Relaxed structures from a DFT study of these cases:
- a Si dangling bond (backed by three Si, a model of the Pb1 centre) with N in place of the Si near the interface of SiO2 on Si(001)
- a Si dangling bond (backed by three Si, a model of the Pb1 centre) near the interface of SiO2 on Si(001)

They can include metastable forms and reference structures, such as a clean host or a free molecule. Learned potentials proposed many of the starting structures, and made any amorphous part.

A periodic cell (H5NO86Si165, charge -2), relaxed in r2SCAN:
257
Lattice="12.1738 0 0 0 12.1738 0 -0.3008 0.1299 29.8115" pbc="T T T"
O 0.957 8.352 0.028
O 5.981 6.073 0.108
O 3.825 1.394 0.229
Si 9.177 11.487 0.238
Si 2.464 8.951 0.436
O 9.956 10.079 0.543
Si 2.28 0.923 0.559
Si 11.686 7.75 0.642
N 7.565 11.618 0.56
Si 5.33 1.917 0.672
Si 11.89 3.936 0.74
Si 4.504 5.559 0.657
Si 7.421 6.708 0.759
Si 9.539 3.268 0.899
O 10.17 0.318 1.085
Si 6.487 0.107 1.634
Si 2.358 10.978 1.694
Si 7 8.743 1.848
Si 1.133 2.462 1.949
Si 3.526 7.33 1.857
Si 10.714 9.474 1.876
Si 8.401 4.977 2.016
Si 12.069 5.911 1.987
Si 4.851 3.725 2.071
Si 9.755 1.402 2.246
Si 4.395 11.491 2.965
Si 0.447 10.418 3.086
Si 2.957 3.118 3.31
Si 1.756 6.623 3.256
Si 5.367 7.918 3.273
Si 8.876 9.035 3.288
Si 7.863 0.694 3.432
Si 6.661 4.272 3.423
Si 10.224 5.553 3.391
Si 11.633 1.83 3.49
Si 3.638 1.137 4.458
Si 1.091 8.555 4.503
Si 4.762 9.766 4.575
Si 8.436 10.933 4.642
Si 10.887 3.703 4.718
Si 2.371 4.893 4.719
Si 5.962 6.123 4.689
Si 9.607 7.35 4.743
Si -0.034 12.095 4.696
Si 7.236 2.467 4.787
Si 1.837 0.573 5.949
Si 2.926 9.153 5.923
Si 5.346 1.808 5.991
Si 11.499 7.955 5.991
Si 6.585 10.35 5.986
Si 10.261 11.537 6.016
Si 9.075 3.07 6.091
Si 0.535 4.303 6.058
Si 4.188 5.48 6.074
Si 7.788 6.707 6.068
Si 1.166 2.415 7.329
Si 9.675 1.205 7.383
Si 4.766 3.625 7.388
Si 8.431 4.891 7.428
Si -0.069 6.138 7.386
Si 3.553 7.347 7.354
Si 7.198 8.549 7.397
Si 10.88 9.743 7.4
Si 2.363 10.945 7.357
Si 5.985 12.171 7.362
Si 7.822 0.619 8.72
Si 11.51 1.831 8.717
Si 2.95 3.037 8.742
Si 10.278 5.511 8.749
Si 1.756 6.72 8.744
Si 0.533 10.379 8.74
Si 4.17 11.555 8.736
Si 6.593 4.247 8.755
Si 5.378 7.926 8.751
Si 9.04 9.132 8.758
Si 3.554 1.214 10.098
Si 7.232 2.436 10.109
Si 10.908 3.67 10.089
Si 2.371 4.879 10.098
Si 5.978 6.077 10.119
Si 9.639 7.296 10.131
Si 1.123 8.54 10.09
Si 4.78 9.749 10.11
Si 8.434 10.982 10.094
Si -0.073 12.208 10.108
Si 5.388 1.825 11.444
Si 2.945 9.126 11.444
Si 1.74 0.637 11.489
Si 9.068 3.084 11.455
Si 0.569 4.26 11.467
Si 4.165 5.476 11.513
Si 7.809 6.665 11.496
Si 11.478 7.917 11.457
Si 6.607 10.381 11.456
Si 10.258 11.612 11.451
Si 9.681 1.284 12.821
Si 4.805 3.621 12.847
Si -0.036 6.086 12.807
Si 7.184 8.533 12.785
Si 10.83 9.756 12.771
Si 2.328 10.943 12.779
Si 5.992 12.207 12.829
Si 1.184 2.468 12.893
Si 8.446 4.849 12.908
Si 3.528 7.33 12.852
Si 8.985 9.184 14.12
Si 0.495 10.311 14.102
Si 4.137 11.539 14.14
Si 7.827 0.734 14.161
Si 11.494 1.89 14.219
Si 10.352 5.498 14.186
Si 5.369 7.965 14.166
Si 3.048 2.997 14.29
Si 6.579 4.212 14.276
Si 1.733 6.682 14.253
Si 9.717 7.388 15.44
Si 8.365 11.052 15.441
Si -0.101 12.143 15.433
Si 5.978 6.151 15.492
Si 3.587 1.089 15.639
Si 10.92 3.702 15.647
Si 2.502 4.877 15.609
Si 1.048 8.529 15.569
Si 4.771 9.768 15.559
Si 7.151 2.381 15.751
Si 7.941 6.581 16.66
Si 10.275 11.423 16.728
Si 1.774 0.092 16.825
Si 2.828 9.341 16.829
Si 6.438 10.916 16.786
Si 8.885 3.544 16.898
Si 0.682 4.311 16.94
Si 11.247 8.448 16.894
Si 5.537 1.042 17.009
Si 4.307 5.563 17.023
O 8.287 5.055 17.151
O 10.729 9.943 17.27
O 2.319 10.808 17.342
O 0.408 5.765 17.626
H 4.797 4.344 17.736
H 10.026 0.132 17.901
O 7.843 7.613 17.925
O 1.272 0.75 18.233
O 1.04 3.336 18.207
O 3.068 8.414 18.178
O 6.887 10.152 18.187
O 9.221 3.094 18.444
O 11.342 7.832 18.408
Si 4.146 7.29 18.663
Si 7.03 8.669 18.828
Si 11.707 6.334 18.857
O 10.365 5.458 18.995
O 5.537 8.069 18.983
Si 1.586 2.085 19.069
Si 4.614 1.348 19.215
O 3.198 2.189 19.264
Si 9.663 4.141 19.609
O 4.334 12.023 19.817
O 3.714 6.706 20.143
O 5.631 2.136 20.207
O 0.401 6.319 20.199
O 7.84 8.814 20.216
O 0.786 1.979 20.475
O 10.76 3.411 20.507
O 8.398 4.638 20.456
H 2.129 11.031 20.596
O 6.068 5.724 20.814
O 8.009 1.482 21.109
H 2.424 7.908 21.09
O 8.712 11.154 21.131
Si 3.461 11.404 21.064
O 10.591 0.872 21.165
Si 11.534 2.2 21.211
Si 4.701 6.358 21.407
Si 6.554 2.035 21.534
Si 8.119 9.705 21.541
Si 7.269 4.932 21.551
Si 9.111 0.44 21.681
Si 0.534 6.942 21.683
O 4.198 10.107 21.687
O 1.74 8.012 21.761
O 6.724 3.525 22.142
O 11.337 7.694 22.065
O 3.349 0.371 22.211
O 5.055 7.712 22.2
O 3.994 5.246 22.337
O 6.713 9.831 22.312
O 9.193 9.041 22.525
O 5.862 1.076 22.649
Si 5.227 9.27 22.6
O 11.767 2.664 22.74
O 0.749 5.676 22.665
O 7.776 5.854 22.78
Si 4.337 1.141 23.23
O 3.908 2.693 23.189
O 9.946 4.568 23.226
Si 10.398 8.26 23.241
O 9.027 0.509 23.294
Si 3.868 4.241 23.606
Si 10.976 3.506 23.881
Si 8.949 5.666 23.888
O 9.757 7.044 24.101
Si 1.054 5.305 24.203
O 11.275 9.178 24.245
O 4.974 9.45 24.192
O 2.434 4.493 24.29
O 11.315 0.255 24.461
Si 9.845 0.909 24.631
O 4.246 0.445 24.69
O 5.033 4.535 24.692
O 10.07 2.508 24.762
O -0.114 4.322 24.76
O 1.126 6.668 25.045
O 1.702 11.996 24.974
O 4.811 7.076 25.107
O 8.381 5.164 25.295
Si 5.438 8.528 25.456
O 7.061 8.542 25.596
Si 0.226 12.173 25.622
Si 3.089 12.277 25.781
O 9.107 0.385 25.931
Si 4.94 5.656 25.867
Si 11.163 9.399 25.865
O 9.575 9.44 26.122
O -0.249 10.771 26.315
Si 1.115 7.388 26.497
O 2.261 8.53 26.491
O 0.328 1.339 26.566
O 11.862 8.152 26.642
O 2.919 1.408 26.729
Si 8.054 9.299 26.658
O 3.306 11.006 26.744
Si 7.743 5.136 26.785
O 3.655 5.298 26.754
O 6.269 5.802 26.752
O 7.442 10.781 26.846
O 4.811 8.978 26.878
O 7.462 3.621 27.206
Si 8.246 12.134 27.238
Si 3.32 9.477 27.275
Si 1.571 1.943 27.472
O 7.212 1.132 27.594
O 1.762 3.566 27.602
O 1.378 6.221 27.605
Si 2.481 5.025 27.829
O 8.717 5.929 27.796
O 8.122 8.481 28.031
Si 7.25 2.537 28.386
O 9.243 11.864 28.46
O 3.005 9.358 28.849
O 1.29 1.222 28.889
Si 8.704 7.201 28.855
H -0.16 4.299 29.146
O 5.833 2.675 29.169
O 3.175 5.159 29.277
O 10.269 7.462 29.296
O 8.522 2.754 29.359

A periodic cell (H5NO86Si165, charge -2), relaxed in r2SCAN:
257
Lattice="12.1738 0 0 0 12.1738 0 -0.3008 0.1299 29.8115" pbc="T T T"
O 5.987 6.186 0.101
O 3.88 1.295 0.221
Si 2.469 8.934 0.398
Si 8.888 11.134 0.379
Si 2.309 0.892 0.555
Si 4.536 5.549 0.632
Si 11.709 7.736 0.591
O 10.043 10.051 0.643
Si 5.392 1.764 0.678
Si 11.908 3.921 0.7
Si 7.444 6.833 0.674
Si 9.532 3.336 0.825
O 9.476 0.333 0.973
N 7.345 10.645 1.115
Si 2.355 10.955 1.683
Si 3.546 7.339 1.82
Si 1.145 2.443 1.91
Si 12.106 5.905 1.926
Si 7.258 8.947 1.87
Si 6.337 12.002 1.85
Si 4.902 3.662 2.014
Si 8.414 5.082 1.981
Si 10.85 9.432 1.959
Si 9.571 1.44 2.191
Si 0.509 10.428 3.13
Si 4.274 11.511 3.078
Si 1.766 6.657 3.227
Si 5.381 8.13 3.155
Si 2.966 3.143 3.262
Si 11.569 1.761 3.354
Si 6.671 4.333 3.368
Si 10.266 5.565 3.352
Si 9.046 9.092 3.413
Si 7.795 0.713 3.484
Si 3.612 1.216 4.496
Si 1.119 8.558 4.519
Si 10.892 3.664 4.633
Si 6.026 6.251 4.572
Si 4.761 9.816 4.645
Si 2.387 4.921 4.676
Si 8.475 10.992 4.713
Si -0.035 12.127 4.686
Si 7.204 2.538 4.784
Si 9.655 7.314 4.779
Si 1.819 0.62 5.959
Si 5.343 1.862 6.009
Si 0.543 4.298 6.003
Si 4.222 5.574 5.983
Si 11.534 7.975 6.012
Si 2.927 9.165 5.963
Si 6.609 10.384 6.024
Si 9.09 3.084 6.059
Si 7.8 6.729 6.064
Si 10.303 11.578 6.062
Si 1.173 2.457 7.329
Si 4.786 3.717 7.343
Si 2.371 10.986 7.349
Si 6.005 0.048 7.37
Si 9.693 1.25 7.397
Si 8.443 4.902 7.41
Si -0.052 6.129 7.361
Si 3.579 7.367 7.354
Si 7.218 8.568 7.406
Si 10.903 9.76 7.419
Si 7.843 0.653 8.733
Si 11.526 1.874 8.73
Si 2.974 3.099 8.712
Si 6.609 4.275 8.745
Si 10.292 5.529 8.734
Si 1.766 6.729 8.726
Si 0.556 10.406 8.748
Si 4.184 11.591 8.728
Si 5.398 7.944 8.755
Si 9.059 9.152 8.769
Si -0.056 0.064 10.11
Si 3.578 1.265 10.083
Si 7.244 2.469 10.115
Si 10.92 3.705 10.1
Si 2.385 4.909 10.104
Si 6.003 6.1 10.129
Si 9.659 7.31 10.128
Si 1.143 8.554 10.085
Si 4.796 9.778 10.107
Si 8.453 11.007 10.1
Si 5.405 1.852 11.447
Si 2.967 9.142 11.444
Si 1.765 0.673 11.477
Si 9.081 3.112 11.457
Si 0.584 4.285 11.471
Si 4.185 5.499 11.516
Si 7.832 6.682 11.502
Si 11.499 7.934 11.452
Si 6.622 10.404 11.456
Si 10.279 11.634 11.451
Si 6.014 0.057 12.829
Si 9.697 1.306 12.819
Si 4.822 3.645 12.846
Si -0.015 6.112 12.812
Si 7.202 8.554 12.78
Si 10.85 9.774 12.77
Si 2.348 10.969 12.767
Si 1.201 2.491 12.892
Si 8.469 4.871 12.918
Si 3.553 7.348 12.856
Si 9.003 9.203 14.123
Si 0.515 10.331 14.101
Si 4.157 11.56 14.136
Si 7.849 0.752 14.171
Si 11.514 1.901 14.221
Si 10.378 5.516 14.199
Si 5.395 7.983 14.173
Si 3.067 3.014 14.291
Si 6.597 4.229 14.278
Si 1.754 6.697 14.263
Si 9.735 7.408 15.445
Si 8.386 11.068 15.447
Si -0.085 12.155 15.438
Si 6.005 6.165 15.497
Si 3.602 1.11 15.64
Si 10.947 3.711 15.645
Si 2.519 4.888 15.616
Si 1.066 8.549 15.572
Si 4.789 9.79 15.559
Si 7.176 2.399 15.758
Si 7.966 6.589 16.669
Si 10.294 11.432 16.735
Si 1.79 0.108 16.825
Si 2.846 9.367 16.827
Si 6.453 10.936 16.785
Si 8.916 3.561 16.896
Si 0.704 4.305 16.948
Si 11.263 8.465 16.898
Si 5.556 1.056 17.005
Si 4.329 5.576 17.017
O 8.332 5.075 17.188
O 10.753 9.959 17.301
O 2.338 10.829 17.361
O 0.411 5.762 17.625
H 4.827 4.375 17.758
H 10.044 0.141 17.908
O 7.856 7.62 17.94
O 1.284 0.765 18.237
O 1.057 3.357 18.247
O 3.085 8.439 18.181
O 6.895 10.164 18.19
O 9.272 3.092 18.437
O 11.346 7.828 18.41
Si 4.155 7.304 18.648
Si 7.036 8.681 18.825
Si 11.732 6.337 18.86
O 5.546 8.077 19.002
Si 1.591 2.089 19.09
O 10.41 5.448 19.075
Si 4.627 1.351 19.207
O 3.204 2.183 19.314
Si 9.682 4.12 19.623
O 4.356 12.02 19.811
O 3.71 6.707 20.123
O 5.664 2.114 20.209
O 0.468 6.349 20.183
O 7.842 8.831 20.222
O 8.389 4.603 20.441
O 0.775 1.96 20.496
O 10.728 3.362 20.565
H 2.132 11.025 20.553
O 6.062 5.707 20.799
Si 3.466 11.383 21.026
H 2.419 7.961 21.12
O 8.037 1.484 21.198
O 8.708 11.149 21.222
O 10.601 0.837 21.292
Si 11.538 2.172 21.259
Si 4.688 6.339 21.377
Si 6.561 2.032 21.549
Si 7.265 4.919 21.529
Si 8.106 9.688 21.563
O 4.186 10.066 21.635
Si 0.548 6.94 21.675
Si 9.109 0.425 21.787
O 1.775 7.978 21.837
O 11.339 7.702 22.014
O 3.352 0.316 22.208
O 6.709 3.527 22.153
O 5.051 7.677 22.198
O 3.975 5.22 22.301
O 6.695 9.806 22.331
O 9.166 8.997 22.551
Si 5.203 9.242 22.568
O 5.861 1.07 22.659
O 0.691 5.669 22.667
O 7.795 5.852 22.747
O 11.791 2.645 22.79
Si 4.329 1.116 23.209
O 3.874 2.661 23.161
O 9.919 4.493 23.25
Si 10.407 8.228 23.209
O 8.991 0.478 23.415
Si 3.843 4.213 23.561
Si 10.976 3.47 23.92
Si 8.952 5.641 23.859
O 9.807 6.992 24.075
Si 1.035 5.291 24.192
O 11.296 9.145 24.214
O 4.92 9.43 24.161
O 2.411 4.469 24.253
O 11.315 0.216 24.485
O 4.249 0.432 24.68
Si 9.858 0.875 24.721
O 5.007 4.501 24.658
O 10.094 2.473 24.838
O -0.13 4.325 24.788
O 1.144 6.651 25.04
O 1.708 11.954 24.982
O 4.734 7.044 25.06
O 8.347 5.173 25.268
Si 5.392 8.483 25.395
O 7.025 8.447 25.503
Si 0.236 12.129 25.632
Si 4.895 5.629 25.819
Si 11.158 9.364 25.825
Si 3.101 12.257 25.767
O 9.556 9.423 26.039
O 9.232 0.347 26.107
O -0.253 10.723 26.319
Si 1.1 7.367 26.488
O 2.232 8.526 26.505
Si 8.013 9.275 26.505
O 0.337 1.294 26.581
O 11.834 8.113 26.62
O 7.354 10.763 26.55
O 2.929 1.392 26.713
Si 7.695 5.154 26.741
O 3.624 5.256 26.717
O 6.22 5.814 26.713
O 3.336 10.992 26.738
O 4.807 8.935 26.839
O 7.387 3.636 27.163
Si 8.126 12.038 27.194
Si 3.326 9.459 27.252
O 7.197 1.12 27.548
Si 1.585 1.915 27.467
O 1.764 3.538 27.62
O 1.363 6.201 27.601
Si 2.472 5.008 27.814
O 8.672 5.955 27.753
O 8.089 8.533 27.933
Si 7.267 2.538 28.331
O 8.688 11.472 28.584
Si 8.698 7.261 28.762
O 3.046 9.361 28.837
O 1.329 1.18 28.881
H -0.178 4.283 29.095
O 5.897 2.557 29.202
O 3.205 5.179 29.243
O 10.245 7.534 29.249
O 8.56 2.814 29.257
O 0.66 8.493 29.764

A periodic cell (H5NO86Si165), relaxed in r2SCAN:
257
Lattice="12.1738 0 0 0 12.1738 0 -0.3008 0.1299 29.8115" pbc="T T T"
O 5.992 6.185 0.121
O 3.891 1.289 0.244
Si 2.481 8.935 0.393
Si 8.892 11.134 0.378
Si 2.317 0.891 0.548
Si 4.538 5.545 0.627
Si 11.714 7.735 0.595
Si 5.404 1.765 0.682
Si 11.917 3.927 0.703
Si 7.454 6.833 0.665
O 10.045 10.048 0.652
Si 9.543 3.333 0.835
O 9.481 0.323 0.996
N 7.352 10.642 1.134
Si 2.363 10.955 1.687
Si 3.55 7.336 1.82
Si 1.147 2.44 1.908
Si 12.108 5.907 1.937
Si 7.267 8.942 1.873
Si 6.347 12.001 1.853
Si 4.905 3.662 2.019
Si 8.422 5.08 1.979
Si 10.851 9.431 1.961
Si 9.576 1.435 2.202
Si 0.516 10.427 3.134
Si 4.281 11.509 3.082
Si 1.777 6.654 3.235
Si 5.383 8.13 3.162
Si 2.968 3.143 3.265
Si 11.578 1.758 3.361
Si 6.679 4.328 3.369
Si 10.265 5.567 3.358
Si 9.051 9.094 3.421
Si 7.797 0.71 3.495
Si 3.617 1.215 4.492
Si 1.122 8.556 4.522
Si 10.889 3.664 4.636
Si 6.032 6.245 4.569
Si 4.764 9.815 4.647
Si 2.391 4.919 4.68
Si 8.479 10.991 4.721
Si -0.032 12.124 4.69
Si 7.205 2.536 4.79
Si 9.659 7.314 4.786
Si 1.825 0.613 5.957
Si 5.341 1.864 6.01
Si 0.54 4.297 5.999
Si 4.229 5.572 5.98
Si 11.537 7.973 6.016
Si 2.927 9.166 5.962
Si 6.612 10.384 6.025
Si 9.091 3.082 6.059
Si 7.802 6.731 6.063
Si 10.306 11.576 6.065
Si 1.175 2.455 7.328
Si 6 0.046 7.373
Si 9.695 1.249 7.397
Si 4.787 3.715 7.352
Si 8.442 4.901 7.409
Si -0.053 6.125 7.367
Si 3.578 7.363 7.359
Si 7.22 8.566 7.41
Si 10.904 9.76 7.421
Si 2.369 10.983 7.36
Si 7.841 0.652 8.728
Si 11.528 1.87 8.728
Si 2.971 3.1 8.716
Si 6.61 4.275 8.749
Si 10.289 5.528 8.736
Si 1.768 6.724 8.732
Si 4.183 11.589 8.735
Si 5.397 7.946 8.76
Si 9.06 9.152 8.77
Si 0.553 10.404 8.754
Si -0.059 0.064 10.111
Si 3.574 1.264 10.078
Si 7.244 2.466 10.112
Si 10.92 3.701 10.096
Si 2.384 4.906 10.107
Si 6 6.099 10.125
Si 9.658 7.31 10.13
Si 1.143 8.551 10.083
Si 4.795 9.777 10.108
Si 8.448 11.007 10.095
Si 5.402 1.852 11.444
Si 2.963 9.141 11.442
Si 1.761 0.672 11.476
Si 9.081 3.109 11.458
Si 0.581 4.286 11.473
Si 4.184 5.499 11.517
Si 7.831 6.684 11.502
Si 11.498 7.934 11.455
Si 6.621 10.405 11.457
Si 10.273 11.636 11.452
Si 6.006 0.056 12.829
Si 9.692 1.305 12.822
Si -0.018 6.109 12.814
Si 7.201 8.555 12.783
Si 10.847 9.775 12.767
Si 2.344 10.968 12.767
Si 1.198 2.49 12.893
Si 4.82 3.644 12.851
Si 8.464 4.869 12.916
Si 3.547 7.35 12.858
Si 9.002 9.204 14.118
Si 0.513 10.331 14.096
Si 4.151 11.558 14.135
Si 7.841 0.755 14.165
Si 11.508 1.905 14.217
Si 10.372 5.514 14.193
Si 5.391 7.983 14.169
Si 3.062 3.017 14.291
Si 6.596 4.23 14.28
Si 1.75 6.698 14.261
Si 9.729 7.407 15.438
Si 8.38 11.071 15.441
Si -0.087 12.158 15.431
Si 5.997 6.167 15.496
Si 3.6 1.107 15.635
Si 10.942 3.712 15.649
Si 2.516 4.889 15.617
Si 1.061 8.549 15.569
Si 4.786 9.788 15.554
Si 7.165 2.4 15.758
Si 7.96 6.596 16.667
Si 10.291 11.436 16.732
Si 1.787 0.114 16.826
Si 2.842 9.36 16.826
Si 6.451 10.935 16.785
Si 8.91 3.558 16.903
Si 11.256 8.456 16.899
Si 5.546 1.059 17.011
Si 0.701 4.312 16.957
Si 4.324 5.578 17.021
O 8.323 5.074 17.155
O 10.745 9.955 17.269
O 2.336 10.829 17.333
O 0.41 5.774 17.614
H 4.815 4.356 17.729
H 10.044 0.147 17.902
O 7.859 7.631 17.926
O 1.283 0.77 18.23
O 1.055 3.353 18.237
O 3.082 8.431 18.169
O 6.896 10.166 18.181
O 9.256 3.093 18.438
O 11.335 7.825 18.405
Si 4.156 7.305 18.657
Si 7.039 8.685 18.829
Si 11.727 6.335 18.863
O 10.408 5.436 19.047
O 5.548 8.081 18.98
Si 1.591 2.091 19.095
Si 4.623 1.347 19.224
O 3.206 2.187 19.297
Si 9.682 4.118 19.63
O 4.342 12.014 19.803
O 3.715 6.706 20.123
O 5.67 2.107 20.206
O 0.462 6.345 20.181
O 7.845 8.836 20.218
O 8.392 4.612 20.441
O 0.778 1.959 20.494
O 10.738 3.36 20.552
H 2.128 11.021 20.561
O 6.065 5.713 20.796
Si 3.462 11.379 21.035
H 2.419 7.971 21.121
O 8.043 1.488 21.197
O 8.706 11.152 21.218
O 10.603 0.837 21.288
Si 11.54 2.17 21.262
Si 4.691 6.336 21.386
Si 7.266 4.923 21.532
Si 6.567 2.031 21.553
Si 8.11 9.691 21.567
O 4.189 10.065 21.637
Si 0.548 6.94 21.677
Si 9.111 0.426 21.789
O 1.766 7.988 21.828
O 11.335 7.692 22.014
O 6.707 3.53 22.147
O 3.356 0.321 22.207
O 5.048 7.678 22.201
O 3.979 5.215 22.303
O 6.697 9.802 22.33
O 9.172 9 22.549
Si 5.205 9.241 22.574
O 5.864 1.069 22.659
O 0.706 5.669 22.666
O 11.792 2.648 22.788
O 7.794 5.853 22.75
Si 4.334 1.116 23.212
O 3.879 2.66 23.165
O 9.923 4.498 23.246
Si 10.409 8.227 23.211
O 8.993 0.478 23.416
Si 3.847 4.211 23.567
Si 10.979 3.474 23.921
Si 8.956 5.643 23.859
O 9.804 6.996 24.08
Si 1.042 5.291 24.193
O 11.302 9.141 24.216
O 4.926 9.428 24.167
O 2.418 4.471 24.262
O 11.315 0.218 24.49
O 4.254 0.43 24.683
Si 9.859 0.88 24.722
O 5.014 4.5 24.663
O 10.095 2.477 24.839
O -0.126 4.327 24.788
O 1.149 6.65 25.045
O 1.711 11.958 24.985
O 4.74 7.042 25.072
O 8.355 5.169 25.27
Si 5.398 8.482 25.401
O 7.031 8.443 25.515
Si 0.238 12.127 25.633
Si 4.904 5.625 25.823
Si 11.164 9.363 25.825
Si 3.105 12.259 25.768
O 9.562 9.425 26.044
O 9.23 0.357 26.112
O -0.248 10.722 26.322
Si 1.103 7.368 26.489
O 2.234 8.527 26.517
Si 8.02 9.277 26.506
O 0.338 1.291 26.589
O 11.837 8.113 26.628
O 7.357 10.763 26.563
O 2.934 1.394 26.719
Si 7.705 5.153 26.739
O 3.637 5.251 26.732
O 6.227 5.804 26.724
O 3.336 10.998 26.748
O 4.812 8.937 26.846
O 7.412 3.636 27.18
Si 3.331 9.462 27.25
Si 8.13 12.04 27.194
Si 1.587 1.916 27.462
O 7.199 1.117 27.572
O 1.762 3.538 27.634
O 1.37 6.204 27.61
Si 2.474 5.008 27.813
O 8.681 5.955 27.758
O 8.102 8.542 27.944
Si 7.283 2.538 28.34
O 8.694 11.478 28.592
Si 8.707 7.263 28.752
O 3.054 9.365 28.844
O 1.337 1.184 28.887
H -0.166 4.296 29.102
O 5.918 2.569 29.227
O 8.574 2.805 29.279
O 3.202 5.174 29.255
O 10.249 7.525 29.268
O 0.666 8.495 29.79
